Relaxed surfaces of SbTe2Cs7 (Immm)

Miller indices refer to the conventional cell with roughly a = 6.3 Å, b = 18.8 Å, c = 8.9 Å. A slab's termination, or an adsorbate's site, needn't be the most stable one. Unless it was free, the lattice is the bulk crystal's, which may come from another functional.

A (101) slab (42 Cs, 6 Sb and 12 Te atoms), relaxed in r2SCAN+rVV10:
60
Lattice="10.8394 0 0 -0.5088 19.0592 0 0 0 31.9005" pbc="T T F"
Cs 8.815 3.323 8.652
Cs -0.431 18.837 8.878
Cs 5.191 9.547 9.176
Cs 4.842 3.277 9.473
Cs 4.889 15.957 9.573
Cs -0.077 6.754 9.65
Cs -0.33 12.821 9.763
Sb 6.972 6.356 10.431
Te 7.396 0.268 10.647
Te 1.277 3.137 10.726
Sb 1.239 16.228 10.726
Te 1.779 9.646 11.123
Te 6.781 12.564 11.06
Cs 3.742 0.189 11.96
Cs 8.41 15.878 11.974
Cs 3.371 6.266 12.056
Cs 8.865 9.516 12.092
Cs 3.104 13.123 12.087
Cs 8.639 3.503 12.329
Cs 10.764 0.147 13.202
Cs 4.965 9.881 13.488
Cs 7.008 6.373 14.386
Cs 1.394 15.919 14.426
Cs 6.934 0.283 14.692
Cs 1.61 3.572 14.718
Cs 1.224 9.738 14.921
Cs 6.852 13.112 14.88
Te 3.225 0.182 15.895
Te 8.719 16.361 15.892
Sb 8.796 3.431 15.95
Te 3.528 6.681 16.006
Te 8.365 9.561 16.009
Sb 3.122 12.961 15.95
Cs 10.232 12.81 17.02
Cs 5.02 16.184 16.98
Cs 5.143 3.291 17.182
Cs 10.659 6.58 17.209
Cs 10.585 0.489 17.514
Cs 4.85 10.003 17.475
Cs 1.279 16.041 18.413
Cs 6.829 6.715 18.699
Cs 8.953 3.359 19.572
Cs 3.382 0.596 19.845
Cs 3.141 12.798 19.814
Cs 8.219 16.406 19.808
Cs 3.011 6.674 19.941
Cs 8.674 10.044 19.926
Te 10.303 13.358 20.84
Te 4.465 16.276 20.777
Te 5.476 3.726 21.174
Sb 5.005 9.693 21.175
Te 10.197 6.595 21.253
Sb 10.621 0.506 21.469
Cs 6.574 13.101 22.137
Cs 6.83 0.109 22.25
Cs 1.356 9.965 22.327
Cs 1.911 3.585 22.428
Cs 1.053 16.375 22.724
Cs 6.675 7.085 23.023
Cs 8.778 3.539 23.248

A (031) slab (42 Cs, 6 Sb and 12 Te atoms), relaxed in r2SCAN+rVV10:
60
Lattice="12.5473 0 0 3.1368 16.5817 0 0 0 31.7912" pbc="T T F"
Cs 3.118 5.454 8.584
Cs 9.424 12.614 9.194
Cs 3.108 12.412 9.274
Cs 6.628 7.393 9.405
Cs 12.181 7.422 9.368
Cs 3.134 1.306 9.577
Cs 9.385 1.677 9.572
Te 6.109 3.573 10.427
Te 12.684 3.604 10.468
Sb 3.113 8.704 10.517
Te 12.535 14.482 10.875
Te 6.26 14.366 10.955
Sb 9.421 9.265 11.068
Cs 12.526 0.022 11.911
Cs 6.078 10.625 11.863
Cs 12.728 10.696 11.919
Cs 6.266 0.006 12.103
Cs 9.446 5.518 12.054
Cs 3.105 5.341 12.369
Cs 9.363 12.576 13.231
Cs 3.163 13.033 13.551
Cs 6.315 3.665 14.289
Cs 12.516 3.487 14.405
Cs 3.155 8.944 14.504
Cs 12.405 14.952 14.709
Cs 9.379 8.958 14.839
Cs 6.412 14.931 14.772
Te 6.221 11.185 15.652
Te 12.567 11.251 15.752
Sb 3.134 16.388 15.767
Sb 6.276 0.193 16.024
Te 9.39 5.331 16.039
Te 3.189 5.397 16.139
Cs 2.999 1.651 17.019
Cs 12.579 7.624 16.952
Cs 9.553 1.629 17.082
Cs 6.255 7.637 17.287
Cs 9.442 13.095 17.386
Cs 3.096 12.917 17.502
Cs 6.247 3.549 18.241
Cs 12.595 4.006 18.561
Cs 6.306 11.241 19.422
Cs 12.511 11.064 19.737
Cs 3.144 16.576 19.688
Cs 9.23 5.886 19.872
Cs 3.332 5.957 19.929
Cs 9.432 16.56 19.88
Sb 12.537 7.316 20.723
Te 3.151 2.215 20.836
Te 9.422 2.1 20.916
Sb 6.298 7.878 21.275
Te 9.274 12.978 21.324
Te 3.301 13.009 21.365
Cs 12.573 14.905 22.22
Cs 6.277 15.275 22.214
Cs 2.783 9.188 22.386
Cs 9.777 9.16 22.423
Cs 6.303 4.17 22.517
Cs 12.534 3.968 22.597
Cs 6.292 11.128 23.208

A (010) slab (14 Cs, 2 Sb and 4 Te atoms), relaxed in r2SCAN+rVV10:
20
Lattice="6.2736 0 0 0 9.146 0 0 0 32.185" pbc="T T F"
Cs 0 2.295 8.138
Cs 0 6.851 8.138
Te 3.137 4.573 8.725
Sb 0 0 11.284
Cs 3.137 1.982 11.48
Cs 0 4.573 11.47
Cs 3.137 7.164 11.48
Te 3.137 4.573 14.356
Cs 0 2.11 14.63
Cs 0 7.036 14.63
Cs 3.137 2.463 17.555
Cs 3.137 6.683 17.555
Te 0 0 17.829
Cs 3.137 0 20.715
Cs 0 2.591 20.705
Cs 0 6.555 20.705
Sb 3.137 4.573 20.901
Te 0 0 23.46
Cs 3.137 2.278 24.047
Cs 3.137 6.868 24.047

A (051) slab (42 Cs, 6 Sb and 12 Te atoms), relaxed in r2SCAN+rVV10 with the first 24 atoms held:
60
Lattice="12.5473 0 0 3.1368 24.6892 0 0 0 26.7305" pbc="T T F"
Te 6.274 13.058 11.64
Te 12.547 13.058 11.64
Cs 6.274 5.901 11.801
Cs 12.547 5.901 11.801
Cs 3.137 15.471 12.194
Cs 9.41 15.471 12.194
Sb 3.137 7.748 12.554
Sb 9.41 7.748 12.554
Cs 3.137 0.026 12.913
Cs 9.41 0.026 12.913
Cs 6.274 9.596 13.306
Cs 12.547 9.596 13.306
Te 6.274 2.439 13.467
Te 12.547 2.439 13.467
Cs 3.137 19.416 13.801
Cs 9.41 19.416 13.801
Cs 3.137 11.984 14.279
Cs 9.41 11.984 14.279
Cs 3.137 4.552 14.756
Cs 9.41 4.552 14.756
Te 6.274 21.529 15.09
Te 12.547 21.529 15.09
Cs 6.274 14.371 15.251
Cs 12.547 14.371 15.251
Cs 12.584 1.03 7.423
Te 12.564 4.723 8.218
Cs 9.417 21.952 8.164
Cs 3.15 21.85 8.441
Cs 2.721 7.046 8.782
Cs 9.829 6.998 8.791
Sb 6.226 23.996 9.29
Sb 12.62 23.975 9.28
Cs 6.279 16.47 9.429
Cs 12.547 16.469 9.431
Cs 6.287 1.217 9.618
Te 9.411 18.523 10.106
Te 3.142 18.491 10.154
Cs 10.195 2.842 10.436
Cs 3.168 11.165 10.389
Cs 9.38 11.16 10.399
Cs 2.414 2.903 10.487
Cs 6.309 20.63 11.089
Cs 12.52 20.621 11.089
Cs 3.126 23.68 14.915
Cs 9.423 23.733 15.089
Sb 3.136 16.372 16.11
Sb 9.411 16.4 16.103
Cs 9.411 8.751 16.682
Te 6.335 11.055 16.833
Te 12.485 11.056 16.831
Cs 3.129 8.42 16.931
Cs 6.262 17.885 17.235
Cs 12.559 17.87 17.254
Cs 12.862 2.982 17.438
Cs 3.127 20.33 17.396
Cs 9.419 20.275 17.403
Cs 5.985 3.102 17.458
Te 3.113 4.893 18.346
Cs 3.14 13.036 18.261
Cs 9.407 13.155 18.304

A (051) slab (42 Cs, 6 Sb and 12 Te atoms), relaxed in r2SCAN+rVV10 with the first 22 atoms held:
60
Lattice="12.5473 0 0 3.1368 24.6892 0 0 0 26.7305" pbc="T T F"
Sb 6.274 8.47 11.64
Sb 12.547 8.47 11.64
Cs 6.274 0.748 11.999
Cs 12.547 0.748 11.999
Cs 3.137 10.318 12.393
Cs 9.41 10.318 12.393
Te 3.137 3.16 12.554
Te 9.41 3.16 12.554
Cs 6.274 20.138 12.888
Cs 12.547 20.138 12.888
Cs 6.274 12.705 13.365
Cs 12.547 12.705 13.365
Cs 6.274 5.273 13.843
Cs 12.547 5.273 13.843
Te 3.137 22.251 14.177
Te 9.41 22.251 14.177
Cs 3.137 15.093 14.338
Cs 9.41 15.093 14.338
Cs 6.274 24.663 14.731
Cs 12.547 24.663 14.731
Sb 6.274 16.941 15.09
Sb 12.547 16.941 15.09
Sb 12.533 0.716 8.309
Cs 9.403 17.033 8.421
Cs 3.137 17.152 8.697
Cs 3.125 21.521 8.826
Cs 9.173 0.981 8.855
Cs 3.341 0.927 8.971
Te 6.323 19.189 9.252
Te 12.489 19.18 9.27
Cs 6.263 11.632 9.354
Cs 12.557 11.624 9.358
Cs 12.585 4.104 9.962
Cs 9.406 21.076 10.049
Cs 6.25 4.773 10.197
Cs 9.543 6.789 10.609
Cs 3.009 6.765 10.705
Te 9.407 13.741 10.689
Te 3.137 13.752 10.716
Cs 6.303 16.099 11.316
Cs 12.514 16.088 11.314
Cs 6.307 9.323 15.416
Cs 12.518 9.312 15.414
Te 3.136 11.659 16.015
Te 9.414 11.67 16.042
Cs 3.264 18.646 16.025
Cs 9.278 18.622 16.121
Cs 12.571 20.638 16.534
Cs 9.415 4.335 16.682
Cs 6.236 21.307 16.769
Cs 6.264 13.787 17.372
Cs 12.558 13.779 17.376
Te 6.332 6.231 17.46
Te 12.498 6.222 17.478
Cs 15.48 24.484 17.759
Cs 3.149 3.89 17.905
Cs 9.648 24.43 17.875
Cs 3.137 8.259 18.034
Cs 9.418 8.378 18.31
Sb 3.151 0.005 18.422

A (101) slab (56 Cs, 8 Sb and 16 Te atoms), relaxed in r2SCAN+rVV10 with the first 26 atoms held:
80
Lattice="10.8394 0 0 -0.5088 19.0592 0 0 0 37.074" pbc="T T F"
Te 3.242 0.124 15.95
Sb 8.796 3.431 15.95
Te 3.511 6.739 15.95
Te 8.407 9.654 15.95
Sb 3.122 12.961 15.95
Te 8.677 16.268 15.95
Cs 5.109 3.28 17.155
Cs -0.153 6.601 17.155
Cs 10.274 12.809 17.155
Cs 5.012 16.13 17.155
Cs 10.546 0.493 17.409
Cs 4.872 10.023 17.409
Cs 6.867 6.672 18.537
Cs 1.193 16.201 18.537
Cs 8.862 3.32 19.665
Cs 3.188 12.85 19.665
Cs 3.46 0.534 19.919
Cs 3.047 6.742 19.919
Cs 8.625 10.063 19.919
Cs 8.213 16.272 19.919
Sb 10.612 0.382 21.124
Te 5.327 3.689 21.124
Te 10.223 6.605 21.124
Sb 4.938 9.912 21.124
Te -0.347 13.219 21.124
Te 4.549 16.134 21.124
Cs 8.811 3.313 8.67
Cs -0.434 18.831 8.882
Cs 5.192 9.543 9.129
Cs 4.84 3.255 9.511
Cs 4.878 15.963 9.576
Cs -0.078 6.743 9.655
Cs -0.33 12.845 9.73
Sb 6.969 6.359 10.425
Te 7.395 0.249 10.675
Te 1.274 3.121 10.755
Sb 1.224 16.24 10.755
Te 6.769 12.573 11.004
Te 1.783 9.662 11.068
Cs 3.752 0.165 12.017
Cs 3.356 6.272 12.038
Cs 8.875 9.548 12.043
Cs 8.399 15.855 12.005
Cs 3.098 13.14 12.082
Cs 8.622 3.494 12.343
Cs 10.753 0.134 13.171
Cs 4.972 9.879 13.415
Cs 7.032 6.411 14.352
Cs 1.362 15.898 14.473
Cs 6.945 0.231 14.748
Cs 1.615 3.548 14.752
Cs 6.846 13.103 14.841
Cs 1.233 9.782 14.868
Cs 1.214 9.77 22.233
Cs 6.827 13.09 22.206
Cs 6.954 0.266 22.322
Cs 1.624 3.583 22.326
Cs 6.698 6.974 22.601
Cs 1.028 16.462 22.722
Cs 3.088 12.994 23.659
Cs 8.656 3.679 23.903
Cs 10.786 0.319 24.731
Cs 4.962 9.733 24.992
Cs 10.024 13.324 25.031
Cs 4.704 16.6 25.036
Cs 4.817 3.648 25.057
Cs 10.5 7.018 25.069
Te 6.277 13.211 26.006
Te 1.291 10.299 26.07
Te 7.295 0.693 26.319
Sb 6.836 6.632 26.319
Te 1.174 3.564 26.399
Sb 1.091 16.514 26.649
Cs 8.39 10.027 27.344
Cs 8.138 16.13 27.419
Cs 3.182 6.91 27.498
Cs 3.729 0.558 27.563
Cs 2.868 13.33 27.945
Cs 8.494 4.042 28.192
Cs 10.597 0.501 28.404
